Relaxed surfaces of CsP3Hf2 (P-3m1)

Miller indices refer to the conventional cell with roughly a = 3.8 Å, c = 11.3 Å. A slab's termination, or an adsorbate's site, needn't be the most stable one. Unless it was free, the lattice is the bulk crystal's, which may come from another functional.

A (0001) slab (2 Cs, 4 Hf and 6 P atoms), relaxed in r2SCAN+rVV10:
12
Lattice="3.7772 0 0 0 6.5423 0 0 0 27.6631" pbc="T T F"
Cs 0 6.479 8.457
P 0 2.204 10.856
P 1.889 5.429 10.895
Hf 1.889 1.108 12.217
Hf 0 4.344 12.246
P 0 0.009 13.822
P 1.889 3.262 13.841
Hf 0 2.163 15.446
Hf 1.889 5.469 15.417
P 1.889 1.067 16.808
P 0 4.385 16.768
Cs 1.889 3.334 19.206

A (0001) slab (1 Cs, 2 Hf and 3 P atoms), relaxed in r2SCAN+rVV10 with the first 3 atoms held:
6
Lattice="3.7772 0 0 -1.8886 3.2711 0 0 0 24.9764" pbc="T T F"
P 0 0 11.145
Hf 0 2.181 12.739
P 1.889 1.09 14.1
P 0 2.181 8.244
Hf 1.889 1.09 9.537
Cs 0 0 16.515
